Relaxed structures from a DFT study of the aqueous cleavage of the Sn-O bond of Sn(CH3)(OH)2-OSn(OH)2CH3 (a cluster model of a tin-oxo resist) by acid hydrolysis with H3O⁺; 3 further explicit waters, hydrolysis

They can include metastable forms and fragments. Learned potentials proposed many of the starting structures.

The reactants' complex (2 C, 19 H, 9 O and 2 Sn atoms, charge +1, singlet), relaxed in B3LYP-D4 in a continuum of water:
32
pbc="F F F"
C -3.321 -1.25 1.781
Sn -1.34 -1.267 1.024
O -0.515 -3.075 0.654
O 0.009 -0.493 2.289
O -1.13 -0.328 -0.71
Sn 0.144 0.956 -1.488
C -0.284 1.932 -3.32
O 1.189 -0.789 -2.397
O -0.683 2.625 -0.21
O 1.798 -2.624 -0.694
O 2.529 -0.766 1.184
O -0.337 2.173 2.329
O 1.848 1.232 -0.446
H -3.579 -0.208 2.015
H -3.984 -1.654 1.005
H -3.346 -1.874 2.684
H -1.158 -3.708 0.293
H 0.936 -0.639 1.979
H -0.399 1.165 -4.096
H -1.21 2.506 -3.187
H 0.558 2.599 -3.55
H 1.441 -1.539 -1.742
H -1.623 2.816 -0.363
H 0.942 -2.896 -0.274
H -0.57 2.479 0.791
H 2.223 -2.074 0.005
H 3.358 -0.598 1.656
H 2.375 0.018 0.588
H -0.158 1.192 2.377
H 0.466 2.602 2.662
H 1.829 2.061 0.061
H 1.992 -0.573 -2.9

The products' complex (2 C, 19 H, 9 O and 2 Sn atoms, charge +1, singlet), relaxed in B3LYP-D4 in a continuum of water:
32
pbc="F F F"
C -0.795 -3.923 0.059
Sn -0.538 -1.83 0.269
O 0.22 -0.978 1.923
O 1.462 -1.584 -0.632
O -1.124 -0.577 -1.211
Sn 1.142 2.254 0.142
C 1.985 4.198 0.22
O 2.447 0.694 0.145
O 0 1.92 -1.458
O -2.456 -1.314 1.287
O 0.685 -1.25 -3.199
O -2.624 1.275 1.412
O 0.016 1.712 1.711
H -0.065 -4.418 0.712
H -1.823 -4.171 0.355
H -0.614 -4.174 -0.995
H 1.177 -1.135 1.987
H 1.887 -0.706 -0.343
H 1.163 4.917 0.343
H 2.672 4.237 1.075
H 2.519 4.372 -0.724
H 3.304 0.913 -0.256
H -0.42 1.026 -1.386
H -2.587 -0.305 1.365
H -2.089 -0.475 -1.236
H -3.249 -1.667 0.849
H -0.116 -0.914 -2.737
H 1.071 -0.473 -3.632
H -3.077 1.613 2.199
H 1.377 -1.522 -1.623
H 0.121 0.736 1.867
H -1.67 1.55 1.513
